Relaxed point defects in Sr2NaY2Ge2AsO12 (I41/acd)

Each is one defect in a periodic cell, named by the atoms that it adds and removes. Nearby atoms may have rearranged, and its site needn't be the most stable one. Unless it was free, the lattice is the bulk crystal's, which may come from another functional.

Ga in place of one Ge atom (As4GaGe7Na4O48Sr8Y8, charge +1), relaxed in r2SCAN:
80
Lattice="6.5428 -6.5428 6.5116 6.5428 6.5428 6.5116 -6.5428 -6.5428 6.5116" pbc="T T T"
Sr 1.472 0.003 3.256
O 3.457 -1.275 4.053
O -0.539 -0.681 4.48
Na -0.054 -3.186 4.882
O 3.966 2.663 5.24
O 2.579 -3.853 5.331
O -2.593 -2.735 5.294
O 2.031 0.488 5.843
O 5.867 -2.091 5.863
Y 0.053 -6.484 6.503
Ge 3.289 -4.946 6.529
Sr -3.321 -4.848 6.502
Sr 3.221 -1.698 6.518
Y -0.005 -0.011 6.528
Ge 3.28 1.588 6.476
O 5.859 4.417 7.027
O 0.654 -2.122 7.115
O 4.519 0.438 7.074
O -4.512 -7.032 7.178
O 2.098 -6.095 7.237
O -0.672 -4.454 7.16
O 3.949 -3.809 7.728
Na 6.505 -3.332 8.134
As 6.528 3.235 8.058
As 0.004 -3.275 8.188
O 6.003 -5.864 8.543
O 7.04 -0.629 8.53
O -3.079 -5.274 8.966
O 3.824 -7.773 9.068
O -0.43 -6.952 9.085
O 2.797 -1.196 9.075
O 5.381 2.531 9.107
O 7.668 3.903 9.124
O 1.187 -3.914 9.24
O -1.166 -2.602 9.226
Y 9.77 -3.249 9.742
Ga -2.139 -6.556 9.755
Sr 1.831 -6.536 9.766
Ge 4.919 -6.544 9.768
Y 3.313 -3.244 9.778
Ge 1.658 -0.001 9.768
Sr 4.925 0.004 9.76
Ge 8.176 -0.005 9.759
Y 3.307 3.246 9.756
Y 9.762 3.242 9.791
O 1.184 -9.174 10.293
O 7.672 -3.906 10.407
O 5.387 -2.528 10.422
O -0.438 -6.147 10.456
O 3.829 -5.31 10.469
O 9.291 -1.196 10.469
O 2.798 1.194 10.458
O 0.523 -0.67 10.961
O 7.041 0.623 10.987
As 0.001 -9.812 11.345
Na 0.198 -3.003 11.375
As 6.532 -3.235 11.472
O 2.664 -2.724 11.838
O 2.099 -6.992 12.295
O 11.013 0.463 12.323
O 0.653 -10.963 12.42
O 5.862 -4.415 12.505
O 4.521 -0.44 12.463
O 7.204 -2.094 12.56
Ge 3.289 -8.141 13.005
Y 0.048 -6.599 13.012
Sr 9.842 -1.706 12.995
Sr 3.301 -4.839 13.051
Ge 3.281 -1.589 13.059
O 0.656 -4.448 13.481
O 4.47 -7.007 13.721
O 2.582 -9.235 14.203
O 9.2 -3.822 14.208
O 3.967 -2.658 14.3
Na 6.743 -3.539 14.67
O 7.066 -5.874 15.086
O 2.748 -5.352 15.568
Sr 4.924 -6.544 16.277
O 5.372 -3.944 16.822
Y 6.539 -6.531 19.52

Ga in place of one Ge atom (As4GaGe7Na4O48Sr8Y8, atomic moments summing to 0.9 μB), loosely relaxed in r2SCAN:
80
Lattice="6.5428 -6.5428 6.5116 6.5428 6.5428 6.5116 -6.5428 -6.5428 6.5116" pbc="T T T"
O 1.15 -2.61 2.655
Y 3.26 -3.26 3.278
Sr 1.595 -0.001 3.255
O 3.622 -1.249 4.006
O -0.525 -0.655 4.469
Na 0.011 -3.277 4.881
O 2.594 -3.826 5.315
O -2.608 -2.746 5.306
O 3.981 2.71 5.289
O 2.057 0.501 5.84
O 5.876 -2.106 5.923
Y 0.02 -6.521 6.499
Sr -3.288 -4.866 6.53
Ge 3.277 -4.936 6.518
Sr 3.255 -1.677 6.489
Ge 3.283 1.608 6.507
O -0.668 -4.436 7.098
O 0.67 -2.112 7.084
O 5.852 4.416 7.074
O -4.486 -7.043 7.181
O 2.079 -6.075 7.214
O 4.494 0.467 7.169
O 3.934 -3.797 7.715
As 0.004 -3.268 8.142
Na 6.556 -3.265 8.14
As 6.535 3.258 8.121
O -0.482 -7.225 8.623
O 6.018 -5.888 8.552
O 7.064 -0.657 8.563
O -2.921 -5.293 9.015
O 3.771 -7.755 9.08
O 2.791 -1.202 9.081
O 1.169 -3.941 9.189
O -1.157 -2.597 9.192
O 5.386 2.573 9.177
Y -3.282 -3.281 9.743
Ga -1.798 -6.543 9.766
Sr 1.678 -6.542 9.767
Ge 4.901 -6.543 9.767
Y 3.281 -3.265 9.763
Ge 1.654 0 9.766
Sr 4.939 0.001 9.767
Ge 8.2 0 9.767
Y 3.281 3.264 9.77
O 1.169 -9.144 10.344
O 7.693 -3.933 10.365
O 5.386 -2.573 10.354
O 3.772 -5.332 10.453
O 9.324 -1.202 10.465
O 2.791 1.202 10.451
O -0.483 -5.86 10.909
O 0.521 -0.659 10.967
O 7.064 0.657 10.971
As 0.004 -9.817 11.391
Na -0.018 -3.305 11.372
As 6.536 -3.258 11.411
O 2.647 -2.756 11.828
O 2.079 -7.01 12.319
O 11.02 0.474 12.335
O 0.67 -10.974 12.449
O 4.494 -0.468 12.364
O 5.854 -4.416 12.457
O 7.209 -2.105 12.475
Ge 3.278 -8.15 13.015
Y 0.02 -6.565 13.034
Y 6.543 -6.533 13.025
Sr 3.282 -4.866 13.035
Sr 9.824 -1.676 13.009
Ge 3.283 -1.609 13.026
Y 0.001 -0.01 13.019
O 0.666 -4.438 13.569
O 4.477 -7.016 13.71
O 2.595 -9.259 14.218
O 9.19 -3.788 14.216
O 3.981 -2.709 14.244
Na 6.525 -3.238 14.673
O 7.065 -5.884 15.077
O 2.781 -5.34 15.58
Sr 4.933 -6.543 16.278
O 5.385 -3.945 16.854
